Relaxed structures: P63/mmc LaSeF(10-10) on P-4m2 Si3Ge(210) [diamond structure (310)]

4 cells of LaSeF(10-10) on 3 of Si3Ge(210), with [1-210] along [1-20]; the film is strained by +2.8% and +0.6% in the plane and −1.4% along its normal. The learned potential PET-MAD placed the film on the substrate, for up to three pairs of terminations. DFT then relaxed up to 6 Å on each side of the interface, with the rest of the substrate held and the rest of the film rigid, and the same atoms of each slab alone.

The interface (40 F, 39 Ge, 18 H, 40 La, 40 Se and 117 Si atoms), relaxed in r2SCAN+rVV10:
294
Lattice="0 8.6493 0 -16.4879 0 0 0 0 57.6" pbc="T T F"
H -14.009 3.709 7.155
H -8.513 3.709 7.155
H -3.017 3.709 7.155
H -12.462 5.462 7.588
H -6.966 5.462 7.588
H -1.47 5.462 7.588
H -15.946 6.645 8.042
H -10.45 6.645 8.042
H -4.954 6.645 8.042
H -15.439 2.549 8.126
H -9.943 2.549 8.126
H -4.447 2.549 8.126
H -11.563 0.759 8.237
H -6.067 0.759 8.237
H -0.571 0.759 8.237
Si -13.495 4.6 8.225
Si -7.999 4.6 8.225
Si -2.503 4.6 8.225
H -12.949 8.232 8.927
H -7.453 8.232 8.927
H -1.957 8.232 8.927
Ge -16.382 1.829 9.079
Ge -10.886 1.829 9.079
Ge -5.39 1.829 9.079
Si -15.097 6.06 9.121
Si -9.601 6.06 9.121
Si -4.105 6.06 9.121
Si -12.395 3.449 9.954
Si -6.899 3.449 9.954
Si -1.403 3.449 9.954
Si -13.799 7.753 10.049
Si -8.303 7.753 10.049
Si -2.807 7.753 10.049
Si -15.093 0.883 10.841
Si -9.597 0.883 10.841
Si -4.101 0.883 10.841
Ge -10.992 5.164 10.834
Ge -5.496 5.164 10.834
Ge 0 5.164 10.834
Si -13.739 2.6 11.693
Si -8.243 2.6 11.693
Si -2.747 2.6 11.693
Si -12.39 6.901 11.716
Si -6.894 6.901 11.716
Si -1.398 6.901 11.716
Ge -11.003 0.002 12.562
Ge -5.507 0.002 12.562
Ge -0.011 0.002 12.562
Si -15.077 4.33 12.567
Si -9.581 4.33 12.567
Si -4.085 4.33 12.567
Si -12.403 1.734 13.428
Si -6.907 1.734 13.428
Si -1.411 1.734 13.428
Si -13.736 6.053 13.441
Si -8.24 6.053 13.441
Si -2.745 6.053 13.441
Ge -10.992 3.46 14.296
Ge -5.496 3.46 14.296
Ge 0 3.46 14.296
Si -15.087 7.784 14.296
Si -9.591 7.784 14.296
Si -4.095 7.784 14.296
Si -13.74 0.865 15.161
Si -8.244 0.865 15.161
Si -2.748 0.865 15.161
Si -12.393 5.19 15.161
Si -6.897 5.19 15.161
Si -1.401 5.19 15.161
Si -15.087 2.595 16.026
Si -9.591 2.595 16.026
Si -4.095 2.595 16.026
Ge -10.992 6.919 16.026
Ge -5.496 6.919 16.026
Ge 0 6.919 16.026
Si -12.393 0 16.891
Si -6.897 0 16.891
Si -1.401 0 16.891
Si -13.74 4.325 16.891
Si -8.244 4.325 16.891
Si -2.748 4.325 16.891
Ge -10.992 1.73 17.755
Ge -5.496 1.73 17.755
Ge 0 1.73 17.755
Si -15.087 6.054 17.755
Si -9.591 6.054 17.755
Si -4.095 6.054 17.755
Si -12.393 3.46 18.62
Si -6.897 3.46 18.62
Si -1.401 3.46 18.62
Si -13.74 7.784 18.62
Si -8.244 7.784 18.62
Si -2.748 7.784 18.62
Si -15.087 0.865 19.485
Si -9.591 0.865 19.485
Si -4.095 0.865 19.485
Ge -10.992 5.19 19.485
Ge -5.496 5.19 19.485
Ge 0 5.19 19.485
Si -13.74 2.595 20.35
Si -8.244 2.595 20.35
Si -2.748 2.595 20.35
Si -12.393 6.919 20.35
Si -6.897 6.919 20.35
Si -1.401 6.919 20.35
Ge -10.992 0 21.215
Ge -5.496 0 21.215
Ge 0 0 21.215
Si -15.087 4.325 21.215
Si -9.591 4.325 21.215
Si -4.095 4.325 21.215
Si -12.393 1.73 22.08
Si -6.897 1.73 22.08
Si -1.401 1.73 22.08
Si -13.74 6.054 22.08
Si -8.244 6.054 22.08
Si -2.748 6.054 22.08
Ge -10.992 3.46 22.945
Ge -5.496 3.46 22.945
Ge 0 3.46 22.945
Si -15.087 7.784 22.945
Si -9.591 7.784 22.945
Si -4.095 7.784 22.945
Si -13.74 0.865 23.81
Si -8.244 0.865 23.81
Si -2.748 0.865 23.81
Si -12.393 5.19 23.81
Si -6.897 5.19 23.81
Si -1.401 5.19 23.81
Si -15.087 2.595 24.675
Si -9.591 2.595 24.675
Si -4.095 2.595 24.675
Ge -10.992 6.919 24.675
Ge -5.496 6.919 24.675
Ge 0 6.919 24.675
Si -12.387 0.009 25.534
Si -13.784 4.347 25.45
Si -2.763 4.349 25.52
Si -1.403 8.642 25.538
Si -6.867 0.023 25.563
Si -8.22 4.315 25.593
Ge -16.459 1.687 26.38
Ge -11.001 1.736 26.427
Si -15.097 6.006 26.431
Si -4.087 6.12 26.409
Ge -5.5 1.8 26.477
Si -9.643 5.985 26.463
Si -12.491 3.496 27.142
Si -1.314 3.488 27.139
Si -13.776 7.751 27.237
Si -8.284 7.74 27.261
Si -2.704 7.813 27.326
Si -6.927 3.527 27.449
Si -3.955 1.042 28.142
Si -15.179 0.73 28.178
Si -9.628 0.79 28.177
Ge -16.441 5.123 28.206
Ge -11.09 5.081 28.259
Ge -5.272 5.188 28.32
Si -12.083 7.184 28.744
Si -6.526 7.161 28.671
Si -13.853 2.558 28.78
Si -2.56 2.799 28.985
Si -8.572 2.679 29.117
Si -1.562 6.686 29.079
Ge -5.385 0.171 29.843
Si -0.569 1.981 29.925
Si -3.284 4.931 29.886
Si -11.932 2.019 30.005
Si -15.485 3.792 30.033
Si -10.343 3.854 30.242
Ge -16.359 8.352 30.208
Ge -10.749 8.538 30.18
Si -6.925 1.857 30.547
F -5.881 3.194 30.588
F -13.304 6.285 31.283
F -12.955 1.932 31.485
F -5.392 6.188 31.536
La -13.357 4.238 32.493
La -13.406 8.278 32.533
La -4.889 4.213 32.569
La -5.014 8.114 32.721
Se -7.22 1.767 32.9
Se -3.029 1.843 33.59
Se -15.401 1.891 33.695
Se -15.44 6.226 33.731
Se -2.973 6.205 33.829
Se -11.297 6.254 33.766
Se -11.209 1.87 33.856
Se -7.234 6.187 33.881
F -5.172 3.951 34.92
La -0.893 4.032 34.933
F -13.358 4.087 34.883
La -9.327 4.084 34.912
La -9.308 8.338 34.934
F -13.371 8.362 34.897
La -0.91 8.392 34.934
F -5.214 8.448 35.029
F -8.956 1.895 35.987
La -13.33 1.899 36.05
La -4.979 1.898 36.146
F -0.989 1.893 36.114
La -13.351 6.218 36.089
La -5.165 6.182 36.146
F -0.946 6.207 36.148
F -9.295 6.202 36.171
Se -15.406 4.044 37.319
Se -11.249 4.014 37.31
Se -7.156 4.038 37.321
Se -3.014 4.04 37.299
Se -15.409 8.382 37.323
Se -11.25 8.41 37.318
Se -7.174 8.373 37.344
Se -3.009 8.382 37.305
F -13.326 1.886 38.505
La -9.198 1.887 38.547
F -5.082 1.886 38.505
La -0.954 1.887 38.547
F -13.326 6.21 38.505
La -9.198 6.212 38.547
F -5.082 6.21 38.505
La -0.954 6.212 38.547
La -13.321 4.048 39.688
F -9.207 4.05 39.732
La -5.077 4.048 39.688
F -0.963 4.05 39.732
La -13.321 8.372 39.688
F -9.207 8.374 39.732
La -5.077 8.372 39.688
F -0.963 8.374 39.732
Se -15.383 1.888 40.917
Se -11.261 1.89 40.914
Se -7.139 1.888 40.917
Se -3.017 1.89 40.914
Se -15.383 6.213 40.917
Se -11.261 6.215 40.914
Se -7.139 6.213 40.917
Se -3.017 6.215 40.914
F -13.326 4.048 42.097
La -9.198 4.049 42.14
F -5.082 4.048 42.097
La -0.954 4.049 42.14
F -13.326 8.373 42.097
La -9.198 8.374 42.14
F -5.082 8.373 42.097
La -0.954 8.374 42.14
La -13.321 1.885 43.281
F -9.207 1.887 43.324
La -5.077 1.885 43.281
F -0.963 1.887 43.324
La -13.321 6.21 43.281
F -9.207 6.212 43.324
La -5.077 6.21 43.281
F -0.963 6.212 43.324
Se -15.378 4.048 44.508
Se -11.274 4.049 44.507
Se -7.134 4.048 44.508
Se -3.03 4.049 44.507
Se -15.378 8.373 44.508
Se -11.274 8.374 44.507
Se -7.134 8.373 44.508
Se -3.03 8.374 44.507
F -13.325 1.886 45.668
La -9.202 1.891 45.744
F -5.08 1.886 45.668
La -0.958 1.891 45.744
F -13.325 6.21 45.668
La -9.202 6.216 45.744
F -5.08 6.21 45.668
La -0.958 6.216 45.744
La -13.325 4.05 46.874
La -5.081 4.05 46.874
F -9.207 4.052 46.923
F -0.963 4.052 46.923
La -13.325 8.374 46.874
F -9.207 8.377 46.923
La -5.081 8.374 46.874
F -0.963 8.377 46.923
Se -15.358 1.891 48.074
Se -11.299 1.892 48.08
Se -7.114 1.891 48.074
Se -3.055 1.892 48.08
Se -15.358 6.215 48.074
Se -11.299 6.217 48.08
Se -7.114 6.215 48.074
Se -3.055 6.217 48.08
La -9.2 4.036 49.252
La -0.957 4.036 49.252
La -9.2 8.361 49.252
La -0.957 8.361 49.252
F -9.198 1.871 50.417
F -0.954 1.871 50.417
F -9.198 6.195 50.417
F -0.954 6.195 50.417

The strained slab of P63/mmc LaSeF(10-10) alone (40 F, 40 La and 40 Se atoms), relaxed in r2SCAN+rVV10:
120
Lattice="0 8.6493 0 -16.4879 0 0 0 0 33.6" pbc="T T F"
F -13.34 1.84 7.286
F -5.096 1.853 7.285
F -13.34 6.166 7.285
F -5.097 6.178 7.285
La -13.34 4.03 8.472
La -5.096 4.035 8.472
La -13.34 8.357 8.47
La -5.097 8.362 8.471
Se -15.434 1.881 9.608
Se -11.246 1.881 9.609
Se -7.19 1.885 9.608
Se -3.002 1.885 9.608
Se -15.435 6.205 9.609
Se -11.246 6.205 9.609
Se -7.19 6.209 9.609
Se -3.003 6.209 9.609
F -13.341 4.042 10.791
F -5.097 4.045 10.792
La -9.217 4.051 10.848
La -0.974 4.051 10.848
F -13.341 8.366 10.791
La -9.218 8.375 10.848
F -5.097 8.37 10.791
La -0.974 8.375 10.847
La -13.339 1.881 11.98
F -9.218 1.889 12.044
La -5.096 1.884 11.98
F -0.974 1.889 12.043
La -13.339 6.207 11.98
F -9.218 6.214 12.044
La -5.096 6.21 11.98
F -0.974 6.214 12.044
Se -15.407 4.05 13.204
Se -11.274 4.05 13.202
Se -7.163 4.05 13.204
Se -3.03 4.05 13.203
Se -15.407 8.374 13.204
Se -11.273 8.375 13.203
Se -7.163 8.375 13.204
Se -3.029 8.375 13.203
F -13.343 1.889 14.394
La -9.215 1.89 14.437
F -5.099 1.889 14.394
La -0.971 1.89 14.437
F -13.343 6.213 14.394
La -9.215 6.214 14.437
F -5.099 6.213 14.394
La -0.971 6.214 14.437
La -13.338 4.05 15.578
F -9.223 4.053 15.621
La -5.094 4.05 15.578
F -0.98 4.053 15.621
La -13.338 8.375 15.578
F -9.223 8.377 15.621
La -5.094 8.375 15.578
F -0.98 8.377 15.621
Se -15.4 1.891 16.806
Se -11.278 1.893 16.804
Se -7.156 1.891 16.806
Se -3.034 1.893 16.804
Se -15.4 6.215 16.806
Se -11.278 6.218 16.804
Se -7.156 6.215 16.806
Se -3.034 6.218 16.804
F -13.343 4.051 17.987
La -9.215 4.052 18.029
F -5.099 4.051 17.987
La -0.971 4.052 18.029
F -13.343 8.376 17.987
La -9.215 8.377 18.029
F -5.099 8.376 17.987
La -0.971 8.377 18.029
La -13.338 1.888 19.17
F -9.223 1.89 19.214
La -5.094 1.888 19.17
F -0.98 1.89 19.214
La -13.338 6.213 19.17
F -9.223 6.215 19.214
La -5.094 6.213 19.17
F -0.98 6.215 19.214
Se -15.395 4.051 20.398
Se -11.291 4.052 20.397
Se -7.151 4.051 20.398
Se -3.047 4.052 20.397
Se -15.395 8.376 20.398
Se -11.291 8.377 20.397
Se -7.151 8.376 20.398
Se -3.047 8.377 20.397
F -13.342 1.889 21.558
La -9.219 1.894 21.633
F -5.098 1.889 21.558
La -0.975 1.894 21.633
F -13.342 6.213 21.558
La -9.219 6.218 21.633
F -5.098 6.213 21.558
La -0.975 6.218 21.633
La -13.342 4.053 22.764
F -9.224 4.055 22.813
La -5.098 4.053 22.764
F -0.98 4.055 22.813
La -13.342 8.377 22.764
F -9.224 8.38 22.813
La -5.098 8.377 22.764
F -0.98 8.38 22.813
Se -15.375 1.894 23.963
Se -11.316 1.895 23.97
Se -7.131 1.894 23.963
Se -3.072 1.895 23.97
Se -15.375 6.218 23.963
Se -11.316 6.22 23.97
Se -7.131 6.218 23.963
Se -3.072 6.22 23.97
La -9.217 4.039 25.141
La -0.974 4.039 25.141
La -9.217 8.363 25.141
La -0.974 8.363 25.141
F -9.215 1.873 26.306
F -0.971 1.873 26.306
F -9.215 6.198 26.306
F -0.971 6.198 26.306
